Relaxed structures from a DFT study of an O vacancy near the interface of amorphous La2O3 on amorphous SiO2

They can include metastable forms and reference structures, such as a clean host or a free molecule. Learned potentials proposed many of the starting structures, and made any amorphous part.

A reaction's end (HLa36O123Si35, charge +1), relaxed in r2SCAN:
195
Lattice="11 0 0 0 11 0 0 0 26.0342" pbc="T T T"
O 4.548 5.787 0.003
La 4.863 10.48 0.028
Si 1.341 3.905 0.051
O 5.713 8.117 0.255
O 0.914 8.208 0.331
La 1.31 0.883 0.456
O 7.386 10.852 0.55
La 8.695 2.987 0.739
O 9.951 0.437 0.807
O 2.717 3.378 0.808
O 0.1 3.314 0.91
La 10.301 6.449 0.865
O 2.989 10.473 1.092
La 2.775 7.02 1.336
O 6.096 3.268 1.513
O 8.756 5.014 2.161
La 7.207 9.007 2.392
O 5.369 10.598 2.409
O 0.861 6.122 2.564
O 9.498 8.412 2.628
La 6.45 5.312 2.749
O 8.593 2.061 2.822
O 1.303 0.992 2.942
O 4.074 5.709 2.9
La 10.042 0.051 3.273
La 2.683 3.781 3.294
La 6.351 1.545 3.419
O 2.702 8.295 3.357
La 3.121 10.637 3.461
O 6.414 7.495 3.974
O 4.086 2.224 4.075
La 9.62 3.937 4.175
La 0.206 7.621 4.193
O 7.89 10.344 4.344
O 6.958 4.023 4.535
La 3.991 7.099 4.849
O 0.962 3.673 4.866
O 0.397 9.893 4.912
O 10.043 1.672 5.038
O 3.552 4.915 5.597
O 9.995 5.803 5.65
O 6.232 1.389 5.839
La 1.167 1.514 5.792
La 7.63 8.581 5.913
O 2.986 10.822 6.001
O 1.835 7.369 6.061
La 5.328 3.529 6.17
La 8.435 1.038 6.485
La 1.412 5.135 6.744
La 1.397 9.425 7.075
La 4.856 10.806 7.457
O 8.713 3.128 7.597
O 7.375 10.249 7.59
O 10.636 0.177 7.729
O 1.457 2.812 7.74
La 8.811 5.66 7.772
O 8.989 7.978 7.76
O 6.204 4.916 8.162
O 4.981 2.067 8.288
O 10.913 5.297 8.636
O 3.029 9.825 8.659
H 6.513 9.252 8.804
O 2.894 5.375 8.888
La 4.88 6.636 9.112
La 10.541 2.838 9.211
La 9.358 9.842 9.169
La 7.006 2.965 9.293
La 3.124 2.941 9.392
O 5.836 9.022 9.48
O 8.867 1.335 10.046
O 8.572 4.526 10.165
La 1.216 6.071 10.452
O 0.278 8.767 10.54
O 1.122 3.719 10.762
O 2.492 1.229 10.92
La 2.572 9.845 10.879
O 3.309 7.372 11.096
O 6.155 6.567 11.2
O 8.506 9.799 11.447
O 4.151 3.814 11.53
O 6.526 2.426 11.598
La 6.41 8.83 11.773
La 8.044 5.332 12.168
La 8.514 1.141 12.256
O 4.79 10.517 12.325
Si 5.365 3.181 12.428
La 1.966 2.625 12.611
O 10.629 6.289 12.645
La 10.268 8.773 12.711
La 4.256 6.128 12.825
O 0.014 1.436 13.028
O 1.515 9.658 13.138
O 5.968 4.443 13.231
O 1.938 5.129 13.156
O 8.842 3.344 13.266
O 4.589 2.053 13.361
O 8.146 7.643 13.371
Si 4.729 0.435 13.635
Si 0.56 5.657 13.821
O 5.663 7.734 13.952
O 9.513 10.683 14.064
O 3.355 0.163 14.454
O 6.117 0.246 14.509
Si 10.615 0.784 14.475
O 10.776 4.485 14.645
Si 7.124 7.754 14.644
Si 2.057 10.185 14.552
Si 9.473 3.489 14.737
O 0.934 6.855 14.912
O 0.9 0.117 15.246
O 9.977 2.051 15.319
O 3.51 6.343 15.422
O 2.519 8.891 15.424
O 7.372 9.135 15.464
O 8.307 4.098 15.703
O 7.447 6.566 15.694
Si 2.216 7.352 15.769
Si 6.696 10.533 15.872
O 5.654 4.76 16.182
Si 7.252 5.128 16.379
O 7.782 0.46 16.639
Si 4.238 5.407 16.603
O 5.436 10.291 16.86
O 3.118 4.291 16.951
O 2.07 7.286 17.38
O 0.958 2.903 17.729
O 4.482 6.406 17.852
Si 8.265 1.172 18.008
O 7.603 5.178 17.969
O 9.875 1.346 18.107
O 7.55 2.615 18.171
Si 2.368 3.547 18.183
Si 3.335 7.425 18.408
Si 5.169 9.898 18.402
O 3.899 8.918 18.468
O 3.387 2.393 18.657
Si 10.743 2.556 18.753
O 9.751 3.834 18.925
Si 8.131 3.953 18.89
O 6.503 9.171 19.017
O 4.816 0.236 19.242
O 7.829 0.354 19.32
O 1.952 4.576 19.373
Si 3.753 1.306 19.793
O 2.896 6.957 19.863
Si 7.575 9.923 19.985
O 0.371 2.177 20.207
O 9.018 9.219 20.232
O 2.421 0.525 20.273
O 7.588 4.074 20.405
Si 2.51 5.546 20.54
O 4.398 2.15 21.024
Si 1.091 1.006 21.078
O 3.838 4.809 21.084
O 0.306 8.211 21.203
O 0.023 10.809 21.162
Si 10.233 9.417 21.314
O 6.79 10.136 21.379
O 1.488 5.947 21.742
Si 4.386 3.524 21.872
Si 7.436 3.822 21.985
Si 1.319 7.499 22.252
O 2.839 8.121 22.251
O 5.864 3.859 22.396
O 1.62 1.543 22.515
O 8.01 2.368 22.456
O 8.14 5.011 22.803
O 9.531 9.418 22.76
Si 6.289 10.091 22.88
O 4.735 9.704 23.115
O 3.481 3.334 23.207
Si 3.85 8.381 23.463
O 6.381 0.551 23.572
O 7.152 9.019 23.728
Si 2.434 2.184 23.765
O 4.884 7.198 23.823
O 0.802 7.782 23.757
Si 7.562 1.653 23.853
Si 8.735 8.706 23.943
O 8.987 7.131 24.031
Si 8.303 5.672 24.266
O 8.808 0.862 24.547
O 1.331 2.97 24.683
O 0.94 10.357 24.742
O 3.349 1.32 24.787
O 3.02 8.68 24.843
O 6.992 2.716 24.896
Si 1.31 8.841 24.945
O 6.859 5.951 24.995
O 9.214 4.886 25.294
Si 5.524 6.841 25.3
O 9.156 9.312 25.382
La 4.869 3.509 25.671
O 1.344 5.482 25.892
Si 8.826 10.847 25.861

A reaction's end (HLa36O123Si35, charge +1), relaxed in r2SCAN:
195
Lattice="11 0 0 0 11 0 0 0 26.0342" pbc="T T T"
O 4.531 5.836 0.046
Si 1.323 3.943 0.076
La 4.889 10.496 0.07
O 5.716 8.145 0.3
O 0.877 8.246 0.317
La 1.318 0.904 0.444
O 7.377 10.869 0.582
O 9.932 0.501 0.822
La 8.688 3.034 0.797
O 0.07 3.328 0.897
O 2.689 3.426 0.862
La 10.266 6.503 0.91
O 3.005 10.466 1.116
La 2.754 7.113 1.329
O 5.931 3.347 1.576
O 8.704 5.01 2.214
La 7.248 9.098 2.507
O 5.373 10.646 2.486
O 0.852 6.169 2.607
O 9.534 8.354 2.572
La 6.345 5.44 2.734
O 1.235 0.996 2.861
O 8.46 2.058 2.887
O 4.022 5.86 2.941
La 10.063 0.161 3.254
La 2.622 3.999 3.332
O 2.59 8.336 3.344
La 6.211 1.71 3.412
La 3.07 10.625 3.488
O 6.357 7.587 4.034
La 0.238 7.691 4.19
La 9.416 4.079 4.308
O 3.656 2.211 4.359
O 6.762 4.077 4.471
O 8.14 10.155 4.488
O 0.865 3.908 4.894
La 3.981 7.352 4.946
O 0.649 10.083 4.926
O 10.105 1.784 4.979
O 9.427 6.195 5.512
La 1.242 1.681 5.596
O 3.64 5.09 5.623
O 6.293 1.448 5.715
O 3.591 9.831 5.88
La 7.831 8.297 5.958
O 1.74 7.422 6.148
La 5.281 3.539 6.26
La 8.448 0.959 6.38
La 1.611 5.15 6.877
H 5.574 7.849 6.937
La 1.532 9.587 7.041
O 8.77 3.102 7.52
O 7.503 10.161 7.503
O 1.626 2.743 7.595
La 5.082 10.526 7.615
O 10.668 0.299 7.676
La 8.824 5.6 7.938
O 9.006 7.887 7.963
O 6.323 4.886 8.077
O 5.154 1.936 8.287
O 10.979 5.099 8.614
O 2.902 10.764 8.591
O 2.961 5.282 8.84
La 10.623 2.63 9.001
La 9.444 9.85 9.141
La 4.879 6.542 9.168
La 7.071 2.913 9.293
La 3.136 2.305 9.379
O 5.058 8.971 9.644
O 8.897 1.311 9.988
O 8.557 4.541 10.187
O 0.37 8.891 10.441
La 1.327 5.714 10.508
O 1.207 3.382 10.683
La 2.773 9.709 10.793
O 3.238 7.096 11.121
O 2.663 0.983 11.19
O 6.174 6.507 11.153
O 8.535 9.765 11.348
O 4.172 3.658 11.419
O 6.544 2.286 11.562
La 6.391 8.807 11.59
La 8.559 1.086 12.216
La 8.073 5.316 12.202
Si 5.378 3.078 12.352
O 4.889 10.443 12.368
O 10.67 6.22 12.618
La 10.36 8.741 12.584
La 2.018 2.494 12.674
La 4.303 6.044 12.844
O 0.006 1.374 12.994
O 5.982 4.354 13.141
O 1.937 5.002 13.12
O 1.627 9.576 13.059
O 8.841 3.286 13.257
O 8.222 7.641 13.313
O 4.627 1.999 13.362
Si 4.784 0.386 13.653
Si 0.58 5.576 13.803
O 5.724 7.705 13.848
O 9.541 10.59 14.014
Si 10.627 0.7 14.434
O 3.402 0.105 14.459
Si 2.111 10.115 14.489
O 6.158 0.247 14.552
O 10.783 4.418 14.634
Si 7.176 7.742 14.56
Si 9.485 3.412 14.723
O 0.982 6.763 14.889
O 0.934 0.039 15.169
O 9.991 1.966 15.29
O 3.553 6.296 15.409
O 2.544 8.828 15.388
O 7.379 9.086 15.456
O 7.481 6.503 15.581
O 8.332 4.03 15.704
Si 2.247 7.294 15.744
Si 6.736 10.495 15.884
O 5.686 4.731 16.166
Si 7.289 5.099 16.338
Si 4.274 5.372 16.602
O 7.827 0.411 16.663
O 5.48 10.268 16.883
O 3.152 4.258 16.956
O 2.099 7.242 17.357
O 0.97 2.893 17.725
O 4.51 6.378 17.849
O 7.633 5.173 17.935
Si 8.281 1.159 18.021
O 9.89 1.337 18.129
O 7.568 2.607 18.18
Si 2.379 3.535 18.184
Si 3.357 7.402 18.389
O 3.914 8.896 18.45
Si 5.182 9.88 18.416
O 3.383 2.378 18.681
Si 10.758 2.555 18.756
O 9.769 3.836 18.92
Si 8.149 3.957 18.879
O 6.504 9.16 19.065
O 4.808 0.214 19.257
O 7.829 0.358 19.34
O 1.953 4.58 19.359
Si 3.756 1.292 19.814
O 2.909 6.956 19.85
Si 7.575 9.933 20.015
O 0.391 2.188 20.212
O 2.427 0.519 20.316
O 9.02 9.23 20.258
O 7.619 4.099 20.404
Si 2.511 5.548 20.525
O 4.415 2.144 21.035
Si 1.092 1.021 21.1
O 3.835 4.803 21.067
O 0.325 8.241 21.199
O 0.012 10.835 21.196
Si 10.238 9.432 21.332
O 6.799 10.165 21.411
O 1.496 5.963 21.73
Si 4.395 3.53 21.863
Si 7.445 3.867 21.988
Si 1.334 7.515 22.242
O 2.858 8.131 22.256
O 5.868 3.891 22.382
O 1.612 1.576 22.536
O 8.01 2.424 22.502
O 8.124 5.064 22.822
O 9.537 9.411 22.779
Si 6.285 10.136 22.907
O 4.732 9.738 23.14
O 3.494 3.352 23.204
Si 3.851 8.409 23.48
O 6.362 0.603 23.589
O 0.806 7.796 23.745
Si 2.435 2.221 23.775
O 7.151 9.078 23.772
Si 7.54 1.706 23.889
O 4.89 7.236 23.858
Si 8.731 8.741 23.976
O 8.962 7.165 24.1
Si 8.282 5.698 24.299
O 8.783 0.901 24.57
O 1.351 3.031 24.695
O 0.937 10.384 24.726
O 3.342 1.363 24.81
O 3.006 8.699 24.852
Si 1.294 8.864 24.93
O 6.965 2.745 24.957
O 6.835 5.963 25.031
O 9.186 4.906 25.329
Si 5.517 6.877 25.338
O 9.17 9.364 25.401
La 4.815 3.558 25.667
O 1.322 5.523 25.939
Si 8.811 10.888 25.881

A reaction's end (HLa36O123Si35, charge +1), relaxed in r2SCAN:
195
Lattice="11 0 0 0 11 0 0 0 26.0342" pbc="T T T"
O 4.574 5.763 0.02
Si 1.413 3.847 0.093
O 5.759 8.083 0.249
O 0.941 8.133 0.34
La 1.323 0.793 0.419
O 7.403 10.848 0.507
O 9.955 0.432 0.8
La 8.71 2.95 0.751
O 2.77 3.289 0.848
La 10.409 6.295 0.861
O 0.136 3.346 0.955
O 3.047 10.398 1.006
La 2.846 7.017 1.373
O 6.201 3.298 1.51
O 8.827 5.001 2.175
O 5.434 10.581 2.335
La 7.236 9.017 2.386
O 0.935 6.063 2.619
O 8.661 2.045 2.843
La 6.52 5.33 2.787
O 9.554 8.528 2.806
O 1.255 0.772 2.85
O 4.129 5.729 2.931
La 10.054 0.025 3.301
La 2.722 3.76 3.344
La 3.234 10.677 3.334
La 6.383 1.55 3.417
O 2.706 8.299 3.419
O 4.073 2.069 3.872
O 6.44 7.544 3.998
La 9.745 3.887 4.172
La 0.304 7.636 4.216
O 7.84 10.393 4.347
O 6.982 4.054 4.556
O 1.036 3.486 4.914
La 4.016 7.094 4.898
O 10.078 1.618 5.082
O 0.355 9.859 5.282
O 3.582 4.871 5.563
O 10.106 5.742 5.648
O 6.254 1.497 5.779
O 3.327 10.766 5.847
La 7.703 8.648 5.899
La 1.121 1.259 5.998
H 2.933 9.918 6.095
La 5.393 3.558 6.244
O 1.849 7.332 6.15
La 8.378 1.126 6.473
La 1.451 5.019 6.735
La 0.763 8.956 7.449
O 8.693 3.209 7.614
O 9.335 8.135 7.593
O 7.381 10.277 7.6
O 10.5 0.408 7.847
O 1.498 2.734 7.777
La 8.868 5.698 7.765
La 4.926 10.601 7.817
O 6.13 4.909 8.17
O 5.067 1.972 8.366
O 2.578 9.912 8.448
O 10.922 5.288 8.589
O 2.872 5.313 8.881
La 10.539 2.748 9.175
La 4.784 6.663 9.152
La 9.159 10.023 9.229
La 3.173 2.901 9.408
La 7.001 3.059 9.357
O 5.058 9.193 9.758
O 8.786 1.399 10.11
O 8.547 4.688 10.151
O 0.146 8.808 10.388
La 1.177 5.959 10.495
O 1.107 3.627 10.739
La 2.681 9.81 10.757
O 2.572 1.193 10.913
O 3.133 7.262 11.112
O 6.072 6.601 11.157
O 8.405 9.867 11.45
O 6.482 2.473 11.639
O 4.106 3.835 11.561
La 6.269 8.894 11.697
La 8.002 5.406 12.181
La 8.422 1.17 12.335
O 4.78 10.588 12.394
Si 5.323 3.226 12.469
La 1.953 2.564 12.603
La 10.254 8.805 12.609
O 10.616 6.305 12.652
La 4.196 6.143 12.84
O 10.964 1.432 13.004
O 1.531 9.693 13.05
O 8.814 3.391 13.25
O 5.93 4.5 13.249
O 1.889 5.081 13.151
O 8.148 7.665 13.349
O 4.558 2.114 13.426
Si 4.703 0.496 13.7
Si 0.533 5.651 13.828
O 5.645 7.758 13.901
O 9.477 10.666 14.04
Si 10.577 0.769 14.448
O 3.311 0.207 14.483
Si 2.037 10.188 14.492
O 6.092 0.327 14.576
Si 7.105 7.779 14.599
Si 9.442 3.499 14.726
O 10.741 4.495 14.665
O 0.932 6.838 14.915
O 0.859 0.087 15.203
O 9.924 2.04 15.283
O 2.51 8.886 15.349
O 3.503 6.343 15.424
O 7.33 9.153 15.438
O 8.277 4.1 15.697
O 7.406 6.578 15.656
Si 2.211 7.361 15.753
Si 6.674 10.543 15.895
O 5.642 4.757 16.193
Si 7.236 5.146 16.366
Si 4.226 5.401 16.604
O 7.776 0.432 16.682
O 3.108 4.279 16.945
O 5.413 10.287 16.878
O 2.071 7.332 17.365
O 0.967 2.868 17.729
O 4.463 6.398 17.856
Si 8.264 1.166 18.034
O 7.61 5.186 17.956
O 9.875 1.337 18.111
O 7.553 2.612 18.181
Si 2.378 3.515 18.173
Si 3.324 7.426 18.409
Si 5.18 9.888 18.422
O 3.915 8.905 18.514
O 3.409 2.366 18.638
Si 10.747 2.545 18.754
O 9.762 3.832 18.909
Si 8.14 3.96 18.877
O 6.537 9.169 18.996
O 4.835 0.22 19.277
O 7.844 0.36 19.362
O 1.965 4.531 19.375
Si 3.764 1.298 19.797
O 2.857 6.936 19.848
Si 7.604 9.905 19.982
O 0.363 2.165 20.215
O 9.054 9.211 20.224
O 2.425 0.526 20.277
O 7.608 4.084 20.398
Si 2.509 5.518 20.529
O 4.396 2.156 21.025
Si 1.097 1.003 21.086
O 3.85 4.814 21.085
O 0.341 8.198 21.207
O 0.04 10.797 21.189
Si 10.26 9.396 21.319
O 6.808 10.06 21.376
O 1.479 5.902 21.73
Si 4.396 3.529 21.876
Si 7.45 3.814 21.975
Si 1.337 7.451 22.248
O 2.869 8.052 22.253
O 8.014 2.352 22.439
O 5.879 3.857 22.388
O 1.63 1.547 22.521
O 8.161 4.991 22.805
O 9.549 9.364 22.76
Si 6.315 10.037 22.877
O 4.761 9.645 23.13
O 3.495 3.339 23.215
O 6.408 0.506 23.549
Si 3.881 8.309 23.464
O 7.179 8.98 23.744
Si 7.581 1.622 23.833
Si 2.467 2.169 23.766
O 4.931 7.141 23.823
O 0.823 7.702 23.759
Si 8.763 8.667 23.958
O 9.011 7.093 24.072
Si 8.331 5.629 24.277
O 8.84 0.835 24.511
O 1.367 2.924 24.721
O 0.96 10.268 24.729
O 3.391 1.284 24.755
O 3.045 8.593 24.841
O 7.004 2.665 24.892
Si 1.338 8.754 24.947
O 6.889 5.889 25.018
O 9.253 4.823 25.282
Si 5.561 6.799 25.308
O 9.187 9.293 25.387
La 4.913 3.488 25.706
Si 8.85 10.834 25.837
O 1.457 5.426 25.923
La 4.925 10.45 25.978

A reaction's end (HLa36O123Si35, charge +1), relaxed in r2SCAN:
195
Lattice="11 0 0 0 11 0 0 0 26.0342" pbc="T T T"
Si 1.35 3.844 0.036
O 4.628 5.68 0.041
La 4.885 10.422 0.026
O 5.693 8.055 0.263
O 0.907 8.155 0.333
La 1.323 0.825 0.473
O 7.414 10.758 0.528
La 8.721 2.926 0.705
O 9.955 0.389 0.806
O 2.718 3.31 0.807
La 10.287 6.374 0.83
O 0.111 3.262 0.905
O 3.018 10.48 1.096
La 2.778 6.942 1.284
O 6.055 3.14 1.466
O 8.73 4.93 2.117
La 7.258 8.954 2.35
O 5.4 10.512 2.382
O 0.896 5.978 2.492
O 9.452 8.176 2.517
La 6.383 5.167 2.613
O 8.615 2.059 2.814
O 4.045 5.701 2.89
O 1.275 0.83 3.043
La 10.001 0.111 3.298
La 2.636 3.758 3.314
O 2.62 8.262 3.317
La 6.389 1.469 3.418
La 3.207 10.621 3.482
O 6.441 7.357 4.019
O 4.016 2.135 4.128
La 0.26 7.526 4.081
O 7.872 10.364 4.127
La 9.567 3.964 4.194
O 6.836 3.975 4.447
La 3.908 7.048 4.839
O 0.903 3.708 4.854
H 6.507 7.132 5.001
O 10.041 1.695 5.06
O 10.566 9.547 5.185
O 3.508 4.872 5.512
O 9.925 5.945 5.581
O 6.339 1.41 5.774
La 1.207 1.496 5.853
La 8.418 8.752 5.915
O 2.631 10.605 5.867
O 1.833 7.335 5.982
La 5.252 3.414 6.14
La 8.458 1.188 6.566
La 1.444 5.131 6.759
La 1.204 9.257 7.17
O 7.687 10.212 7.54
O 8.691 3.3 7.611
O 1.708 2.859 7.683
O 10.75 0.489 7.807
La 8.93 5.79 7.837
O 9.695 8.156 7.814
La 5.05 10.439 7.818
O 5.116 1.665 8.427
O 5.489 4.494 8.425
O 10.914 5.186 8.61
O 2.95 9.535 8.611
O 2.768 5.517 8.866
La 10.724 2.736 9.121
La 4.768 6.683 9.232
La 3.379 3.037 9.332
La 7.014 3.015 9.338
La 9.452 10.003 9.29
O 5.507 9.088 9.656
O 8.958 1.452 10.097
O 8.325 4.875 10.064
La 1.194 6.042 10.496
O 0.286 8.933 10.619
O 1.194 3.696 10.69
O 2.567 1.237 10.79
La 2.643 9.841 10.869
O 3.185 7.305 11.163
O 6.044 6.623 11.269
O 8.531 9.896 11.484
O 6.565 2.505 11.649
O 4.163 3.846 11.571
La 6.369 8.927 11.719
La 7.985 5.431 12.191
La 8.55 1.211 12.316
O 4.755 10.566 12.386
La 2.028 2.595 12.517
Si 5.383 3.234 12.476
O 10.618 6.323 12.653
La 10.297 8.834 12.759
La 4.232 6.172 12.894
O 0.042 1.5 13.054
O 1.891 5.095 13.17
O 1.57 9.753 13.158
O 8.876 3.439 13.257
O 5.963 4.497 13.289
O 4.612 2.095 13.396
O 8.15 7.671 13.374
Si 4.742 0.482 13.693
Si 0.54 5.686 13.836
O 5.651 7.796 13.965
O 9.547 10.745 14.098
O 3.389 0.226 14.548
O 6.147 0.291 14.536
Si 10.645 0.853 14.503
Si 7.117 7.788 14.634
Si 2.084 10.254 14.59
O 10.725 4.598 14.735
Si 9.461 3.558 14.752
O 0.949 6.921 14.88
O 0.922 0.186 15.283
O 9.971 2.116 15.324
O 3.494 6.388 15.449
O 2.512 8.947 15.464
O 7.398 9.156 15.47
O 8.253 4.103 15.707
O 7.417 6.586 15.687
Si 2.203 7.405 15.781
Si 6.702 10.538 15.885
O 5.62 4.784 16.198
Si 7.219 5.151 16.378
Si 4.208 5.43 16.619
O 7.773 0.446 16.687
O 5.419 10.273 16.841
O 3.081 4.315 16.95
O 2.041 7.317 17.392
O 0.924 2.924 17.736
O 4.449 6.412 17.882
Si 8.249 1.168 18.046
O 7.575 5.182 17.972
O 9.859 1.35 18.129
O 7.525 2.607 18.187
Si 2.348 3.546 18.172
Si 3.304 7.438 18.425
Si 5.161 9.894 18.387
O 3.886 8.924 18.495
O 3.368 2.374 18.605
Si 10.719 2.567 18.767
Si 8.096 3.954 18.892
O 9.718 3.838 18.952
O 6.507 9.171 18.981
O 4.821 0.239 19.224
O 7.828 0.354 19.371
O 1.964 4.548 19.396
Si 3.739 1.302 19.752
O 2.854 6.958 19.874
Si 7.571 9.894 19.975
O 2.409 0.516 20.234
O 0.359 2.176 20.214
O 9.017 9.183 20.202
O 7.53 4.058 20.403
Si 2.507 5.536 20.549
Si 1.08 0.981 21.048
O 4.368 2.16 20.982
O 3.851 4.83 21.104
O 0.014 10.781 21.116
O 0.318 8.188 21.19
Si 10.234 9.386 21.278
O 6.776 10.035 21.373
O 1.479 5.918 21.754
Si 4.363 3.512 21.861
Si 7.408 3.781 21.979
Si 1.317 7.473 22.25
O 2.845 8.079 22.269
O 8.003 2.329 22.438
O 5.84 3.799 22.423
O 1.607 1.476 22.501
O 9.531 9.385 22.726
O 8.117 4.976 22.782
Si 6.306 10.009 22.884
O 3.437 3.299 23.179
O 4.756 9.627 23.159
Si 3.852 8.312 23.488
O 6.409 0.478 23.557
Si 2.418 2.124 23.743
O 7.177 8.94 23.729
Si 7.575 1.597 23.833
O 0.791 7.766 23.751
O 4.863 7.108 23.851
Si 8.769 8.649 23.916
O 9.04 7.075 24
Si 8.329 5.628 24.238
O 8.826 0.818 24.536
O 1.319 2.888 24.683
O 3.363 1.28 24.755
O 0.958 10.323 24.762
O 6.997 2.651 24.881
O 3.016 8.618 24.864
O 6.915 5.947 25
Si 1.307 8.799 24.953
O 9.236 4.811 25.247
Si 5.546 6.771 25.313
O 9.205 9.263 25.347
La 4.845 3.396 25.606
O 1.373 5.415 25.834
Si 8.854 10.787 25.839

A reaction's end (HLa36O123Si35, charge +1), relaxed in r2SCAN:
195
Lattice="11 0 0 0 11 0 0 0 26.0342" pbc="T T T"
Si 1.363 3.876 0.07
O 5.644 8.131 0.225
O 0.886 8.213 0.266
La 1.294 0.81 0.463
O 7.373 10.858 0.5
O 9.92 0.438 0.841
La 8.721 2.99 0.8
O 0.122 3.266 0.921
O 2.737 3.362 0.851
La 10.333 6.432 0.859
O 2.992 10.357 1.031
La 2.807 7.203 1.296
O 6.095 3.367 1.569
O 8.837 4.961 2.238
O 5.372 10.704 2.324
La 7.183 9.05 2.364
O 1.002 6.137 2.498
O 9.433 8.268 2.57
La 6.523 5.422 2.797
O 1.23 0.696 2.949
O 8.602 2.078 2.934
O 4.146 5.907 2.887
La 9.993 0.031 3.318
La 2.707 4.104 3.263
La 6.372 1.6 3.435
O 2.672 8.374 3.382
La 3.229 10.644 3.384
O 6.421 7.589 4.043
O 7.805 10.441 4.149
La 0.177 7.487 4.203
O 3.735 2.273 4.261
La 9.554 3.954 4.299
O 6.875 4.079 4.527
O 0.949 3.998 4.825
La 4.043 7.253 4.882
O 10.308 1.666 5.034
O 10.325 9.43 5.322
La 1.542 1.737 5.545
O 9.583 6.108 5.51
O 3.663 5.078 5.574
O 6.376 1.513 5.75
La 8.13 8.496 5.789
O 2.724 10.644 5.818
O 1.79 7.423 6.065
La 5.334 3.519 6.224
La 8.562 0.988 6.395
La 1.596 5.204 6.854
H 5.372 8.084 6.874
La 1.242 9.503 7.106
O 7.519 10.226 7.445
O 1.706 2.8 7.616
O 8.815 3.077 7.558
La 5.09 10.478 7.801
O 10.633 0.276 7.932
La 8.802 5.616 7.887
O 8.934 7.885 7.959
O 6.223 4.873 8.113
O 5.111 1.856 8.368
O 10.972 5.201 8.579
O 2.976 9.686 8.604
O 2.956 5.332 8.885
La 10.687 2.586 9.03
La 4.886 6.711 9.177
La 9.254 9.823 9.22
La 7.094 2.918 9.299
La 3.253 2.854 9.39
O 5.558 9.051 9.628
O 8.885 1.372 10.073
O 8.501 4.616 10.162
La 1.199 5.929 10.482
O 0.251 8.775 10.573
O 1.163 3.591 10.681
O 2.532 1.147 10.843
La 2.592 9.741 10.86
O 3.229 7.258 11.107
O 6.097 6.553 11.207
O 4.163 3.781 11.523
O 8.495 9.831 11.479
O 6.539 2.405 11.602
La 6.361 8.868 11.734
La 8.026 5.343 12.195
La 8.547 1.152 12.289
Si 5.375 3.156 12.43
O 4.73 10.491 12.375
La 1.986 2.543 12.556
O 10.626 6.245 12.64
La 10.276 8.761 12.713
La 4.251 6.097 12.842
O 0.033 1.426 13.069
O 1.91 5.045 13.13
O 1.536 9.671 13.139
O 5.965 4.417 13.241
O 8.857 3.356 13.284
O 4.583 2.036 13.36
O 8.156 7.624 13.374
Si 4.711 0.424 13.67
Si 0.558 5.616 13.818
O 5.659 7.713 13.945
O 9.517 10.675 14.084
O 3.344 0.18 14.511
O 6.111 0.248 14.525
Si 10.621 0.766 14.509
Si 7.12 7.745 14.631
Si 2.062 10.176 14.568
O 10.771 4.489 14.694
Si 9.477 3.483 14.762
O 0.963 6.835 14.874
O 0.892 0.078 15.282
O 9.975 2.04 15.34
O 3.515 6.309 15.418
O 2.538 8.869 15.416
O 7.362 9.125 15.461
O 8.305 4.082 15.726
O 7.438 6.556 15.69
Si 2.228 7.33 15.754
Si 6.694 10.523 15.878
O 5.66 4.734 16.192
Si 7.254 5.122 16.386
O 7.777 0.454 16.646
Si 4.243 5.378 16.603
O 5.434 10.283 16.868
O 3.123 4.261 16.955
O 2.071 7.261 17.366
O 0.961 2.866 17.735
O 4.486 6.386 17.846
Si 8.255 1.169 18.014
O 7.608 5.181 17.979
O 9.866 1.331 18.127
O 7.551 2.616 18.188
Si 2.371 3.515 18.181
Si 3.334 7.402 18.396
Si 5.163 9.877 18.404
O 3.894 8.895 18.465
O 3.392 2.366 18.664
Si 10.743 2.539 18.762
O 9.761 3.827 18.925
Si 8.141 3.956 18.896
O 6.499 9.149 19.014
O 4.809 0.204 19.262
O 7.802 0.351 19.321
O 1.95 4.545 19.37
Si 3.749 1.281 19.804
O 2.898 6.926 19.85
Si 7.573 9.911 19.971
O 0.366 2.164 20.221
O 9.026 9.221 20.197
O 2.412 0.506 20.283
O 7.614 4.089 20.419
Si 2.507 5.518 20.529
O 4.394 2.124 21.037
Si 1.087 0.994 21.092
O 3.824 4.779 21.096
O 0.31 8.207 21.145
O 0.014 10.802 21.191
Si 10.229 9.402 21.29
O 6.809 10.109 21.377
O 1.482 5.939 21.723
Si 4.385 3.501 21.883
Si 7.439 3.837 21.995
Si 1.32 7.499 22.198
O 2.836 8.133 22.198
O 5.864 3.852 22.391
O 1.632 1.53 22.525
O 8.021 2.394 22.485
O 9.513 9.352 22.73
O 8.117 5.03 22.832
Si 6.301 10.092 22.873
O 4.738 9.718 23.093
O 3.5 3.304 23.231
Si 3.845 8.39 23.413
O 6.402 0.554 23.561
O 0.785 7.791 23.696
O 7.146 9.022 23.744
Si 2.452 2.152 23.781
O 4.882 7.211 23.774
Si 7.57 1.667 23.872
Si 8.729 8.697 23.95
O 8.961 7.123 24.11
Si 8.261 5.666 24.307
O 8.834 0.884 24.545
O 1.356 2.925 24.714
O 0.919 10.367 24.702
O 3.364 1.278 24.797
O 2.995 8.681 24.78
O 6.985 2.698 24.942
Si 1.29 8.845 24.88
O 6.804 5.937 25.017
O 9.156 4.87 25.344
Si 5.471 6.853 25.271
O 9.18 9.337 25.363
La 4.881 3.555 25.709
Si 8.827 10.86 25.848
O 1.346 5.447 25.879
O 4.459 5.821 25.984
La 4.871 10.516 25.979
